Relaxed point defects in W2TeS3 (P63/mmc)

Each is one defect in a periodic cell, named by the atoms that it adds and removes. Nearby atoms may have rearranged, and its site needn't be the most stable one. Unless it was free, the lattice is the bulk crystal's, which may come from another functional.

One W vacancy (S36Te12W23, charge -4), relaxed in r2SCAN+rVV10:
71
Lattice="9.7453 5.6264 0 0 11.2529 0 0 0 13.2301" pbc="T T T"
Te 6.482 3.768 1.423
Te 3.25 9.403 1.427
S 4.788 6.552 1.713
S 7.955 6.562 1.679
S 1.783 12.194 1.664
S 4.947 12.184 1.725
S 8.166 12.222 1.748
S 9.737 15.077 1.75
Te 0.013 3.465 1.801
S 3.202 3.757 1.768
S 1.58 6.6 1.765
S 6.542 9.364 1.772
W 4.773 4.735 3.292
W 1.685 4.79 3.34
W 8.148 4.78 3.274
W 3.229 7.455 3.3
W 6.379 7.454 3.274
W 1.58 10.407 3.278
W 4.969 10.352 3.287
W 8.062 10.427 3.336
W 3.35 13.105 3.279
W 6.531 13.066 3.293
W 9.733 13.202 3.308
S 1.674 1.035 4.721
S 8.054 6.649 4.737
S 3.235 3.729 4.837
S 6.511 9.341 4.823
S 9.74 15.107 4.836
S 1.595 6.633 4.866
S 4.814 6.555 4.865
S 4.934 12.185 4.851
S 8.149 12.25 4.875
Te 6.496 3.787 5.154
Te 3.247 9.417 5.153
Te 9.744 9.394 5.244
Te 6.503 7.486 8.015
Te 3.241 13.109 8.013
Te 9.744 13.107 8.013
S 1.618 4.666 8.373
S 4.879 4.666 8.381
S 3.249 7.488 8.38
S 9.743 7.492 8.385
S 1.629 10.3 8.381
S 4.871 10.299 8.379
S 8.136 10.292 8.37
S 6.495 13.12 8.381
S 8.12 15.929 8.382
W 0.006 3.737 9.924
W 3.243 3.791 9.926
W 1.674 6.508 9.92
W 4.824 6.518 9.924
W 8.172 6.522 9.931
W 0.001 9.424 9.928
W 3.25 9.361 9.922
W 6.506 9.427 9.926
W 1.575 12.15 9.931
W 4.919 12.147 9.924
W 8.072 12.133 9.922
W 6.504 14.99 9.925
S 0 1.871 11.476
S 1.615 4.67 11.48
S 4.878 4.667 11.466
S 3.246 7.488 11.462
S 1.633 10.295 11.471
S 4.87 10.299 11.466
S 8.139 10.291 11.48
S 6.497 13.116 11.464
S 8.12 15.926 11.473
Te 0.001 7.479 11.829
Te 6.497 7.491 11.835
Te 3.244 13.113 11.839

One W vacancy (S36Te12W23, charge -3, atomic moments summing to 2.3 μB), relaxed in r2SCAN+rVV10:
71
Lattice="9.7453 5.6264 0 0 11.2529 0 0 0 13.2301" pbc="T T T"
Te 6.501 3.775 1.428
Te 3.242 9.412 1.427
Te 0.015 3.542 1.592
S 3.26 3.765 1.748
S 1.581 6.583 1.747
S 4.804 6.568 1.739
S 4.911 12.2 1.748
S 8.154 12.219 1.739
S 1.681 1.012 1.765
S 8.011 6.604 1.767
S 6.52 9.365 1.784
S 0.005 9.456 1.775
W 1.731 4.749 3.305
W 4.799 4.738 3.302
W 8.143 4.775 3.302
W 3.208 7.453 3.303
W 6.39 7.467 3.305
W 1.601 10.432 3.3
W 4.941 10.358 3.303
W 8.079 10.413 3.308
W 6.523 13.066 3.299
W 3.326 13.169 3.302
W 9.733 13.175 3.303
S 1.681 1.019 4.835
S 8.005 6.594 4.848
S 6.515 9.366 4.828
S 0.004 9.459 4.827
S 3.263 3.762 4.857
S 1.583 6.585 4.86
S 4.806 6.565 4.868
S 4.912 12.202 4.853
S 8.153 12.226 4.867
Te 0.012 3.561 5.03
Te 6.501 3.771 5.173
Te 3.24 9.413 5.178
Te 0.002 7.488 8.02
Te 6.501 7.487 8.011
Te 3.246 13.112 8.012
S 1.617 4.669 8.372
S 4.879 4.669 8.38
S 3.248 7.491 8.378
S 9.744 7.494 8.378
S 1.631 10.3 8.377
S 4.872 10.299 8.379
S 8.134 10.294 8.372
S 6.497 13.118 8.378
S 8.117 15.928 8.376
W 0.006 3.736 9.921
W 3.244 3.792 9.921
W 1.677 6.514 9.92
W 4.827 6.524 9.92
W 8.169 6.522 9.92
W 0 9.425 9.921
W 3.252 9.362 9.92
W 6.502 9.418 9.921
W 4.922 12.149 9.921
W 8.072 12.143 9.921
W 1.577 12.15 9.921
W 6.503 14.988 9.921
S -0.001 1.867 11.464
S 1.617 4.67 11.471
S 4.879 4.67 11.461
S 3.249 7.492 11.462
S 1.632 10.298 11.464
S 4.871 10.299 11.462
S 8.135 10.293 11.469
S 6.497 13.117 11.463
S 8.118 15.928 11.465
Te 0.001 7.488 11.821
Te 6.5 7.486 11.83
Te 3.245 13.113 11.829

One interstitial S atom (S37Te12W24, charge -2), relaxed in r2SCAN+rVV10:
73
Lattice="9.7453 5.6264 0 0 11.2529 0 0 0 13.2301" pbc="T T T"
S 9.732 5.636 0
Te 0.005 3.712 1.515
Te 3.219 9.398 1.517
Te 6.536 15.024 1.514
S 3.26 3.73 1.872
S 1.603 6.574 1.873
S 4.899 6.579 1.868
S 8.134 6.562 1.908
S 0.01 9.375 1.918
S 6.501 9.351 1.868
S 1.635 12.191 1.922
S 4.857 12.21 1.874
S 8.148 12.196 1.871
W 1.684 4.712 3.402
W 4.83 4.729 3.403
W 3.25 7.442 3.401
W 4.928 10.349 3.401
W 8.068 10.339 3.403
W 6.51 13.07 3.402
W 8.188 15.973 3.448
W 0.009 1.808 3.45
W 3.256 1.885 3.458
W 6.492 7.507 3.458
W 1.57 10.35 3.456
W 9.742 13.122 3.457
S 3.259 3.771 4.96
S 1.638 6.555 4.955
S 4.863 6.56 4.958
S 8.118 6.569 4.998
S 0.005 9.367 5.002
S 6.499 9.392 4.958
S 1.638 12.196 5.002
S 4.892 12.188 4.956
S 8.111 12.177 4.96
Te 0.004 3.773 5.297
Te 3.273 9.367 5.296
Te 6.484 14.995 5.296
Te 0.002 7.478 7.93
Te 6.477 7.511 7.93
Te 3.267 13.134 7.931
S 0.001 1.883 8.222
S 1.633 10.307 8.232
S 8.113 15.933 8.222
S 1.64 4.701 8.265
S 4.859 4.689 8.27
S 3.251 7.487 8.27
S 4.886 10.317 8.27
S 8.112 10.322 8.27
S 6.492 13.105 8.265
W 1.562 0.905 9.778
W 0.009 3.754 9.766
W 3.24 3.807 9.823
W 1.683 6.538 9.824
W 4.823 6.529 9.825
W 8.18 6.527 9.767
W 3.259 9.369 9.773
W 6.501 9.435 9.825
W 4.922 12.148 9.825
W 8.066 12.165 9.823
W 6.496 14.991 9.767
W 9.74 15.069 9.777
S 8.114 4.688 11.303
S 9.739 7.503 11.305
S 1.617 10.315 11.32
S 1.603 4.68 11.354
S 4.895 4.667 11.351
S 3.251 7.523 11.359
S 4.854 10.298 11.36
S 8.149 10.302 11.351
S 6.491 13.148 11.354
Te -0.001 7.537 11.712
Te 6.534 7.478 11.708
Te 3.214 13.107 11.712

One interstitial S atom (S37Te12W24, charge -1, atomic moments summing to 0.7 μB), loosely relaxed in r2SCAN+rVV10:
73
Lattice="9.7453 5.6264 0 0 11.2529 0 0 0 13.2301" pbc="T T T"
S 9.698 5.654 0.024
Te 0.149 3.64 1.496
Te 3.362 9.311 1.498
Te 6.666 14.929 1.495
S 5.023 6.489 1.832
S 6.636 9.282 1.833
S 3.396 3.65 1.855
S 8.328 6.444 1.85
S 1.739 6.489 1.854
S 0.157 9.251 1.918
S 1.811 12.117 1.918
S 4.996 12.128 1.854
S 8.281 12.113 1.854
W 0.161 1.728 3.42
W 1.819 4.634 3.387
W 4.967 4.646 3.375
W 0.137 7.397 3.441
W 3.386 7.359 3.379
W 6.636 7.419 3.394
W 1.715 10.262 3.433
W 5.064 10.267 3.379
W 8.205 10.255 3.375
W 6.642 12.986 3.387
W 3.407 13.059 3.441
W 8.328 15.874 3.42
S 3.399 3.697 4.939
S 1.778 6.473 4.948
S 5.017 6.484 4.915
S 8.251 6.488 4.947
S 6.638 9.29 4.914
S 5.028 12.102 4.948
S 8.242 12.085 4.94
S 0.145 9.282 4.976
S 1.778 12.111 4.976
Te 0.134 3.688 5.272
Te 3.408 9.285 5.274
Te 6.618 14.918 5.272
Te 6.344 7.592 7.949
Te 3.132 1.957 7.956
Te 9.618 13.191 7.956
S 7.975 4.764 8.249
S 9.608 7.593 8.25
S 1.511 4.793 8.283
S 4.722 4.775 8.276
S 3.113 7.588 8.312
S 1.5 10.389 8.281
S 4.733 10.393 8.311
S 7.972 10.404 8.276
S 6.351 13.178 8.284
W 1.423 1.001 9.81
W 6.345 3.816 9.781
W 3.109 3.892 9.838
W 4.688 6.611 9.846
W 8.035 6.615 9.791
W 3.115 9.457 9.836
W 6.366 9.517 9.845
W 9.616 9.48 9.78
W 7.931 12.243 9.838
W 9.591 15.149 9.81
W 1.547 6.621 9.851
W 4.785 12.231 9.851
S 7.935 4.76 11.305
S 9.591 7.63 11.305
S 4.757 4.748 11.369
S 1.47 4.763 11.37
S 3.116 7.593 11.393
S 1.438 10.424 11.373
S 4.73 10.387 11.394
S 8.014 10.387 11.369
S 6.356 13.227 11.37
Te 3.086 1.949 11.733
Te 6.39 7.565 11.728
Te 9.602 13.235 11.732

One interstitial Te atom (S36Te13W24, charge -2), relaxed in r2SCAN+rVV10:
73
Lattice="9.7453 5.6264 0 0 11.2529 0 0 0 13.2301" pbc="T T T"
Te 0.002 3.695 1.574
Te 6.549 3.781 1.573
Te 3.198 9.409 1.575
S 3.263 3.728 1.931
S 1.592 6.573 1.933
S 4.896 6.585 1.923
S 6.493 9.349 1.924
S 4.852 12.218 1.933
S 8.149 12.194 1.93
S 8.114 6.573 2.034
S 0.007 9.356 2.044
S 1.648 12.2 2.046
W 3.268 1.898 3.539
W 1.683 4.711 3.456
W 4.828 4.733 3.457
W 3.244 7.442 3.453
W 6.47 7.519 3.535
W 8.062 10.336 3.457
W 4.924 10.352 3.453
W 6.51 13.071 3.456
W 9.737 13.103 3.539
W 8.179 15.969 3.55
W 0.008 1.815 3.552
W 1.572 10.348 3.558
S 3.258 3.787 5.022
S 1.646 6.547 5.015
S 4.846 6.556 5.018
S 6.493 9.406 5.017
S 4.901 12.184 5.016
S 8.095 12.168 5.022
S 1.647 0.95 5.095
S 8.102 6.577 5.088
S 0.002 9.354 5.095
Te 6.465 3.733 5.357
Te 0.001 3.792 5.356
Te 3.286 9.358 5.354
Te 0.004 7.459 7.869
Te 6.464 7.52 7.872
Te 3.285 13.144 7.871
S 0.003 1.896 8.131
S 1.648 10.3 8.139
S 8.104 15.926 8.13
S 1.656 4.709 8.203
S 4.849 4.693 8.21
S 3.258 7.471 8.209
S 4.904 10.321 8.209
S 8.105 10.33 8.21
S 6.493 13.089 8.204
W 1.571 0.908 9.677
W 0.014 3.774 9.686
W 8.178 6.529 9.666
W 3.281 9.359 9.692
W 6.483 14.979 9.686
W 9.743 15.062 9.675
W 3.241 3.806 9.77
W 1.689 6.541 9.77
W 4.826 6.525 9.773
W 6.507 9.436 9.773
W 4.922 12.144 9.77
W 8.068 12.166 9.77
S 8.102 4.677 11.179
S 9.743 7.521 11.181
S 1.637 10.305 11.193
S 1.602 4.683 11.296
S 4.899 4.659 11.292
S 3.258 7.528 11.303
S 4.855 10.292 11.303
S 8.159 10.304 11.293
S 6.488 13.149 11.295
Te 6.554 7.468 11.652
Te 0.003 7.556 11.652
Te 3.201 13.097 11.653
Te 0 0.001 13.229

One interstitial Te atom (S36Te13W24, charge -1, atomic moments summing to 0.8 μB), relaxed in r2SCAN+rVV10:
73
Lattice="9.7453 5.6264 0 0 11.2529 0 0 0 13.2301" pbc="T T T"
Te 0.005 3.693 1.573
Te 3.201 9.409 1.575
Te 6.551 15.033 1.573
S 3.263 3.727 1.929
S 1.598 6.57 1.926
S 4.894 6.583 1.921
S 6.493 9.354 1.921
S 4.856 12.216 1.929
S 8.151 12.194 1.926
S 8.115 6.574 2.045
S 0.012 9.357 2.053
S 1.657 12.201 2.058
W 3.277 1.896 3.534
W 1.683 4.712 3.452
W 4.83 4.729 3.452
W 3.244 7.443 3.451
W 6.472 7.519 3.522
W 8.067 10.337 3.452
W 4.925 10.352 3.452
W 6.51 13.071 3.452
W 9.744 13.1 3.528
W 0.011 1.818 3.555
W 1.581 10.346 3.563
W 8.178 15.967 3.553
S 3.259 3.787 5.018
S 1.648 6.547 5.013
S 4.85 6.557 5.011
S 6.496 9.404 5.011
S 4.906 12.182 5.016
S 8.1 12.169 5.015
S 8.102 6.578 5.085
S 0.006 9.351 5.091
S 1.653 12.204 5.095
Te 6.466 3.733 5.353
Te 0.003 3.792 5.354
Te 3.291 9.355 5.357
Te 0.002 7.459 7.872
Te 6.459 7.522 7.868
Te 3.283 13.145 7.874
S 0 1.9 8.135
S 1.648 10.299 8.142
S 8.098 15.925 8.131
S 1.651 4.709 8.211
S 4.845 4.695 8.21
S 3.255 7.474 8.215
S 4.9 10.32 8.215
S 8.103 10.33 8.213
S 6.491 13.09 8.208
W 1.573 0.909 9.673
W 0.007 3.777 9.698
W 8.17 6.531 9.662
W 3.278 9.358 9.705
W 6.473 14.981 9.691
W 9.739 15.059 9.671
W 3.24 3.807 9.774
W 1.684 6.54 9.775
W 4.826 6.525 9.774
W 6.506 9.435 9.775
W 4.921 12.148 9.774
W 8.067 12.166 9.774
S 8.093 4.676 11.167
S 9.738 7.52 11.172
S 1.636 10.303 11.182
S 1.6 4.683 11.3
S 4.894 4.662 11.297
S 3.258 7.523 11.305
S 4.857 10.294 11.305
S 8.152 10.307 11.3
S 6.487 13.15 11.297
Te 6.55 7.468 11.652
Te -0.001 7.558 11.654
Te 3.199 13.098 11.653
Te 0.001 0 13.228

One interstitial W atom (S36Te12W25, charge +4), loosely relaxed in r2SCAN+rVV10:
73
Lattice="9.7453 5.6264 0 0 11.2529 0 0 0 13.2301" pbc="T T T"
W 9.591 5.745 0.257
Te 0.051 3.773 1.367
Te 3.326 9.33 1.406
Te 6.506 14.948 1.369
S 3.291 3.735 1.723
S 1.668 6.547 1.742
S 4.863 6.545 1.746
S 8.015 6.615 1.691
S 0.149 9.399 1.7
S 6.508 9.393 1.745
S 1.687 12.041 1.705
S 4.913 12.161 1.742
S 8.157 12.163 1.724
W 0.046 1.752 3.184
W 0.031 7.471 3.247
W 3.29 13.115 3.243
W 8.243 15.956 3.196
W 1.72 4.693 3.269
W 4.854 4.691 3.271
W 3.272 7.429 3.309
W 6.48 7.51 3.264
W 1.668 10.286 3.34
W 4.946 10.329 3.307
W 8.109 10.329 3.269
W 6.542 13.041 3.271
S 3.288 3.71 4.807
S 1.619 6.541 4.822
S 4.917 6.532 4.829
S 8.163 6.54 4.762
S 0.026 9.348 4.802
S 6.546 9.353 4.828
S 1.66 12.181 4.797
S 4.887 12.205 4.82
S 8.177 12.172 4.809
Te 0.04 3.682 5.122
Te 6.57 14.999 5.128
Te 3.312 9.34 5.244
Te 3.22 1.895 8.133
Te 6.446 7.533 8.104
Te 9.716 13.148 8.134
S 1.575 4.705 8.491
S 4.867 4.683 8.489
S 8.076 4.689 8.499
S 3.214 7.544 8.493
S 9.723 7.545 8.501
S 1.612 10.324 8.512
S 4.822 10.327 8.493
S 8.126 10.326 8.489
S 6.461 13.168 8.491
W 1.556 0.932 10.025
W 3.211 3.828 10.025
W 4.795 6.548 10.015
W 1.645 6.558 10.03
W 8.122 6.564 9.983
W 6.473 9.456 10.016
W 4.89 12.179 10.028
W 8.038 12.188 10.026
W 9.718 15.072 10.028
W 6.471 3.759 10.059
W 3.227 9.393 10.063
W 9.731 9.402 10.059
S 1.603 4.716 11.575
S 4.84 4.705 11.568
S 8.155 4.788 11.606
S 9.675 7.426 11.604
S 3.223 7.51 11.568
S 4.855 10.336 11.568
S 8.092 10.337 11.568
S 1.525 10.376 11.637
S 6.464 13.139 11.574
Te 3.231 1.906 11.908
Te 6.444 7.533 11.884
Te 9.712 13.133 11.909

One interstitial W atom (S36Te12W25, charge +5, atomic moments summing to 1 μB), loosely relaxed in r2SCAN+rVV10:
73
Lattice="9.7453 5.6264 0 0 11.2529 0 0 0 13.2301" pbc="T T T"
W 9.694 5.634 0.062
Te 0.006 3.766 1.447
Te 3.273 9.361 1.443
Te 6.479 14.986 1.441
S 3.261 3.751 1.794
S 1.629 6.542 1.792
S 8.169 6.55 1.778
S 4.867 6.564 1.791
S 0.009 9.407 1.765
S 6.493 9.382 1.794
S 1.589 12.166 1.77
S 4.885 12.192 1.792
S 8.123 12.168 1.791
W 1.683 4.701 3.338
W 4.826 4.725 3.333
W 3.24 7.438 3.332
W 0.001 7.484 3.307
W 6.483 7.511 3.312
W 1.589 10.332 3.34
W 8.068 10.33 3.338
W 4.922 10.351 3.334
W 3.257 13.128 3.311
W 6.513 13.064 3.333
W 8.167 15.954 3.334
W 0.009 1.832 3.351
S 8.109 6.569 4.849
S 0.007 9.352 4.849
S 3.264 3.727 4.864
S 1.607 6.562 4.864
S 4.885 6.574 4.865
S 6.491 9.357 4.869
S 1.646 12.193 4.857
S 4.865 12.204 4.865
S 8.146 12.188 4.864
Te 3.252 9.372 5.236
Te 6.503 15.001 5.233
Te 0.004 3.754 5.251
Te 3.254 1.883 8.059
Te 0.001 7.497 8.059
Te 6.493 7.511 8.066
S 1.599 4.687 8.446
S 4.885 4.672 8.44
S 8.105 4.691 8.44
S 3.257 7.524 8.44
S 9.742 7.52 8.443
S 1.64 10.314 8.447
S 4.865 10.306 8.439
S 8.151 10.316 8.444
S 6.487 13.158 8.441
W 1.588 0.928 9.957
W 0.001 3.744 9.999
W 3.233 3.811 9.974
W 6.501 3.759 9.995
W 1.684 6.548 9.971
W 4.829 6.523 9.969
W 8.156 6.55 9.961
W 3.257 9.379 9.995
W 6.516 9.445 9.971
W 4.919 12.155 9.97
W 8.065 12.181 9.972
W 9.741 15.047 9.952
S 0.002 1.816 11.546
S 1.621 4.703 11.514
S 4.863 4.686 11.516
S 3.257 7.503 11.51
S 1.572 10.346 11.529
S 4.882 10.317 11.512
S 8.126 10.332 11.515
S 6.486 13.133 11.513
S 8.171 15.965 11.53
Te 3.263 1.888 11.865
Te 0 7.49 11.86
Te 6.473 7.52 11.861

One interstitial W atom (S36Te12W25, charge +3, atomic moments summing to 2.8 μB), relaxed in r2SCAN+rVV10:
73
Lattice="9.7453 5.6264 0 0 11.2529 0 0 0 13.2301" pbc="T T T"
W 0 -0.001 0.037
Te 3.26 9.36 1.418
Te 9.743 9.384 1.418
Te 6.48 14.986 1.415
S 3.255 3.75 1.751
S 1.621 6.546 1.751
S 8.155 6.534 1.752
S 4.858 6.556 1.752
S 6.487 9.378 1.752
S 1.58 12.16 1.755
S 4.878 12.186 1.752
S 8.114 12.17 1.75
S 9.74 15.046 1.752
W 1.676 4.702 3.3
W 4.821 4.716 3.299
W 3.238 7.434 3.299
W 6.471 7.505 3.279
W 9.742 7.45 3.327
W 1.582 10.33 3.326
W 4.916 10.342 3.3
W 8.062 10.331 3.299
W 3.255 13.131 3.279
W 6.503 13.06 3.3
W 9.736 13.105 3.276
W 8.154 15.955 3.326
S 3.253 3.727 4.837
S 1.6 6.56 4.835
S 4.878 6.567 4.839
S 8.09 6.571 4.837
S 6.488 9.355 4.838
S 1.645 12.194 4.839
S 4.856 12.197 4.836
S 8.135 12.183 4.837
S 9.743 14.968 4.837
Te 3.253 9.364 5.21
Te 9.742 9.38 5.21
Te 6.483 14.989 5.211
Te 3.266 1.89 8.095
Te 0.006 7.497 8.094
Te 6.493 7.516 8.094
S 0.006 1.911 8.468
S 1.613 4.695 8.469
S 4.892 4.682 8.469
S 8.104 4.685 8.466
S 3.26 7.524 8.467
S 1.658 10.308 8.468
S 4.871 10.313 8.466
S 8.148 10.319 8.47
S 6.496 13.153 8.468
W 1.595 0.924 9.978
W 6.493 3.748 10.027
W 0.012 3.774 10.028
W 3.246 3.819 10.005
W 1.686 6.548 10.005
W 4.832 6.537 10.005
W 8.166 6.55 9.979
W 0.007 9.428 9.977
W 3.277 9.374 10.026
W 6.51 9.445 10.005
W 4.928 12.163 10.005
W 8.072 12.177 10.005
S 8.169 4.719 11.549
S 0.008 1.833 11.553
S 1.634 4.709 11.554
S 4.871 4.693 11.553
S 3.261 7.501 11.553
S 1.593 10.345 11.553
S 4.891 10.324 11.553
S 8.127 10.333 11.554
S 6.494 13.129 11.554
Te 3.268 1.893 11.889
Te 0.006 7.493 11.887
Te 6.488 7.52 11.887

Te in place of one W atom (S36Te13W23, charge -1, atomic moments summing to 0.8 μB), loosely relaxed in r2SCAN+rVV10:
72
Lattice="9.7453 5.6264 0 0 11.2529 0 0 0 13.2301" pbc="T T T"
Te 9.741 9.666 1.204
Te 6.449 3.736 1.394
Te 3.299 9.352 1.393
S 7.978 6.492 1.745
S 1.76 12.113 1.75
S 4.915 12.161 1.745
S 3.204 3.722 1.78
S 4.831 6.531 1.751
S 1.61 6.623 1.766
S 6.522 9.347 1.775
S 8.12 12.242 1.767
S 9.744 15.054 1.778
W 4.791 4.698 3.307
W 1.649 4.779 3.307
W 3.249 7.451 3.306
W 6.407 7.47 3.306
Te 9.742 7.836 3.308
W 1.666 10.288 3.307
W 4.952 10.325 3.306
W 8.081 10.394 3.307
W 3.331 13.088 3.306
W 6.481 13.081 3.306
W 9.735 13.183 3.307
W 8.087 15.916 3.307
S 3.205 3.721 4.833
S 1.611 6.623 4.847
S 6.521 9.346 4.838
S -0.001 9.428 4.836
S 8.12 12.242 4.846
S 4.832 6.531 4.861
S 7.978 6.492 4.869
S 1.761 12.113 4.864
S 4.916 12.161 4.867
Te 6.447 3.736 5.219
Te 3.299 9.351 5.219
Te 9.741 9.666 5.41
Te 6.492 7.494 8.027
Te 3.244 13.121 8.025
Te 9.739 13.125 8.028
S 1.622 4.681 8.386
S 4.877 4.679 8.381
S 8.112 4.683 8.38
S 3.242 7.501 8.381
S 9.739 7.504 8.38
S 1.626 10.307 8.38
S 4.862 10.309 8.38
S 8.116 10.306 8.388
S 6.491 13.129 8.381
W 1.569 0.905 9.923
W 0 3.745 9.923
W 3.249 3.801 9.922
W 1.671 6.53 9.922
W 4.817 6.529 9.923
W 8.168 6.53 9.923
W 3.247 9.371 9.922
W 6.485 9.428 9.923
W 4.918 12.156 9.923
W 8.064 12.158 9.923
W 6.498 14.998 9.923
W 9.74 15.06 9.924
S 1.623 4.682 11.459
S 4.877 4.679 11.464
S 8.113 4.683 11.466
S 3.242 7.501 11.464
S 9.739 7.503 11.466
S 1.628 10.307 11.466
S 4.862 10.309 11.465
S 8.117 10.305 11.458
S 6.49 13.129 11.465
Te 6.491 7.495 11.818
Te 3.243 13.121 11.82
Te 9.739 13.126 11.818

Te in place of one W atom (S36Te13W23, charge +1, atomic moments summing to 0.9 μB), loosely relaxed in r2SCAN+rVV10:
72
Lattice="9.7453 5.6264 0 0 11.2529 0 0 0 13.2301" pbc="T T T"
Te 0.057 3.704 1.448
Te 3.238 9.447 1.444
Te 6.445 14.969 1.399
S 3.204 4.008 1.707
S 8.039 6.508 1.743
S 4.859 6.621 1.748
S 1.601 6.674 1.738
S 6.588 9.299 1.737
S 5.078 12.013 1.697
S 8.176 12.151 1.749
S 9.659 14.969 1.74
S 1.471 0.848 1.768
W 8.102 4.677 3.306
W 4.839 4.812 3.308
W 1.66 4.893 3.307
W 9.628 7.344 3.309
W 3.239 7.498 3.306
W 6.481 7.484 3.307
W 5.07 10.234 3.307
W 1.44 10.292 3.305
W 8.114 10.308 3.308
W 6.591 13.03 3.307
W 9.718 13.138 3.307
Te 3.591 13.297 3.308
S 1.469 0.848 4.848
S 3.203 4.009 4.909
S 8.039 6.506 4.871
S 4.859 6.622 4.866
S 1.603 6.675 4.875
S 6.586 9.298 4.878
S 5.079 12.012 4.918
S 8.177 12.152 4.866
S 9.659 14.969 4.873
Te 0.057 3.704 5.168
Te 3.236 9.448 5.168
Te 6.445 14.97 5.215
Te 3.243 1.871 8.028
Te 6.495 7.497 8.041
Te 9.743 13.127 8.041
S 1.618 4.686 8.379
S 4.875 4.681 8.381
S 8.113 4.684 8.377
S 3.244 7.507 8.377
S 9.741 7.504 8.378
S 1.627 10.309 8.38
S 4.867 10.311 8.379
S 8.129 10.306 8.378
S 6.492 13.128 8.38
W 1.568 0.906 9.921
W 0.004 3.746 9.921
W 3.243 3.807 9.921
W 1.678 6.531 9.922
W 4.813 6.532 9.921
W 8.174 6.528 9.921
W 3.25 9.374 9.921
W 6.495 9.436 9.921
W 4.922 12.156 9.92
W 8.065 12.155 9.921
W 6.497 14.998 9.921
W 9.74 15.065 9.921
S 1.618 4.685 11.463
S 4.875 4.681 11.461
S 8.112 4.684 11.465
S 3.244 7.509 11.466
S 9.741 7.504 11.464
S 1.628 10.309 11.462
S 4.867 10.311 11.463
S 8.128 10.306 11.464
S 6.491 13.129 11.462
Te 3.243 1.872 11.814
Te 6.494 7.498 11.802
Te 9.742 13.127 11.802

W in place of one S atom (S35Te12W25, charge -2), loosely relaxed in r2SCAN+rVV10:
72
Lattice="9.7453 5.6264 0 0 11.2529 0 0 0 13.2301" pbc="T T T"
W 3.898 4.217 1.041
Te 0.151 3.706 1.317
Te 3.306 9.347 1.341
Te 6.488 14.848 1.271
S 4.763 6.423 1.642
S 8.141 6.511 1.641
S 1.681 6.559 1.658
S 6.566 9.309 1.677
S 0.018 9.363 1.691
S 8.187 12.142 1.671
S 1.709 12.168 1.653
S 4.926 12.16 1.666
W 1.892 4.688 3.129
W 0.063 1.751 3.178
W 3.268 7.423 3.24
W 6.545 7.42 3.211
W 0.036 7.472 3.219
W 1.637 10.319 3.213
W 4.986 10.294 3.219
W 8.147 10.309 3.201
W 6.563 12.997 3.239
W 3.338 13.176 3.152
W 8.168 15.956 3.23
W 4.92 4.658 3.307
S 1.662 6.5 4.738
S 6.581 9.307 4.739
S 0.049 9.357 4.75
S 1.717 12.192 4.706
S 4.897 12.165 4.738
S 3.34 3.71 4.758
S 8.177 6.549 4.755
S 4.93 6.555 4.796
S 8.204 12.13 4.771
Te 0.117 3.714 5.032
Te 3.306 9.366 5.122
Te 6.61 14.914 5.195
Te 3.19 1.919 8.107
Te 6.404 7.542 8.105
Te 9.662 13.176 8.084
S 1.541 4.72 8.444
S 3.185 7.555 8.439
S 1.56 10.349 8.445
S 8.053 10.348 8.447
S 4.808 4.704 8.498
S 8.017 4.717 8.462
S 9.668 7.531 8.455
S 4.789 10.373 8.468
S 6.407 13.186 8.477
W 1.515 0.943 9.984
W 3.154 3.838 10.005
W 6.424 3.779 10.046
W 1.614 6.574 9.972
W 4.729 6.57 10.012
W 8.089 6.563 9.994
W 3.171 9.42 9.997
W 9.674 9.413 9.991
W 6.416 9.485 9.996
W 4.841 12.221 10.038
W 7.989 12.201 9.99
W 9.669 15.111 9.987
S 1.539 4.746 11.526
S 3.159 7.548 11.535
S 9.677 7.532 11.523
S 4.796 10.349 11.55
S 8.057 10.346 11.532
S 1.559 10.358 11.539
S 4.739 4.697 11.628
S 8.057 4.733 11.552
S 6.44 13.152 11.562
Te 6.418 7.542 11.884
Te 9.686 13.172 11.869
Te 3.2 1.969 12.014

W in place of one S atom (S35Te12W25, charge +1, atomic moments summing to 0.9 μB), relaxed in r2SCAN+rVV10:
72
Lattice="9.7453 5.6264 0 0 11.2529 0 0 0 13.2301" pbc="T T T"
Te 0.138 3.67 1.309
Te 6.378 14.913 1.321
Te 3.258 9.347 1.385
W 3.186 3.455 1.457
S 1.657 6.52 1.73
S 4.853 6.514 1.721
S 8.104 6.518 1.698
S 6.53 9.333 1.708
S 8.157 12.14 1.704
S 9.738 14.952 1.709
S 1.644 12.163 1.757
S 4.873 12.165 1.765
W 6.501 7.457 3.246
W 8.134 10.289 3.236
W 8.131 15.913 3.224
W 1.738 4.665 3.287
W 4.748 4.655 3.262
W 3.261 7.411 3.272
W 9.733 7.388 3.26
W 0.008 7.453 3.254
W 1.558 10.297 3.27
W 4.957 10.296 3.271
W 6.531 13.008 3.266
W 3.256 13.096 3.362
S 4.886 6.536 4.81
S 8.094 6.497 4.779
S 1.632 6.552 4.827
S 6.55 9.323 4.782
S 1.571 12.12 4.837
S 4.945 12.119 4.843
S 8.167 12.126 4.791
S 9.712 14.957 4.779
S 3.256 3.713 4.893
Te 6.48 14.958 5.141
Te 0.02 3.69 5.158
Te 3.259 9.351 5.159
Te 6.497 7.572 8.04
Te 9.734 13.199 8.039
Te 3.244 1.929 8.069
S 0 1.935 8.404
S 4.881 4.749 8.384
S 8.108 4.747 8.394
S 1.608 4.753 8.381
S 3.242 7.588 8.387
S 1.627 10.388 8.411
S 4.861 10.392 8.409
S 8.125 10.37 8.393
S 6.483 13.189 8.404
W 0 3.811 9.937
W 6.496 3.811 9.939
W 3.242 3.89 9.92
W 1.672 6.605 9.92
W 4.814 6.606 9.922
W 8.164 6.593 9.937
W 3.248 9.447 9.948
W 6.491 9.503 9.939
W 8.067 12.221 9.935
W 9.737 15.13 9.941
W 1.562 0.979 9.967
W 4.925 12.23 9.967
S 8.108 4.749 11.483
S 1.619 4.77 11.463
S 4.871 4.764 11.465
S 3.241 7.567 11.471
S 9.721 7.572 11.485
S 1.622 10.369 11.493
S 4.868 10.372 11.494
S 8.126 10.372 11.481
S 6.509 13.196 11.485
Te 3.24 1.997 11.847
Te 0 7.561 11.818
Te 6.484 7.563 11.818
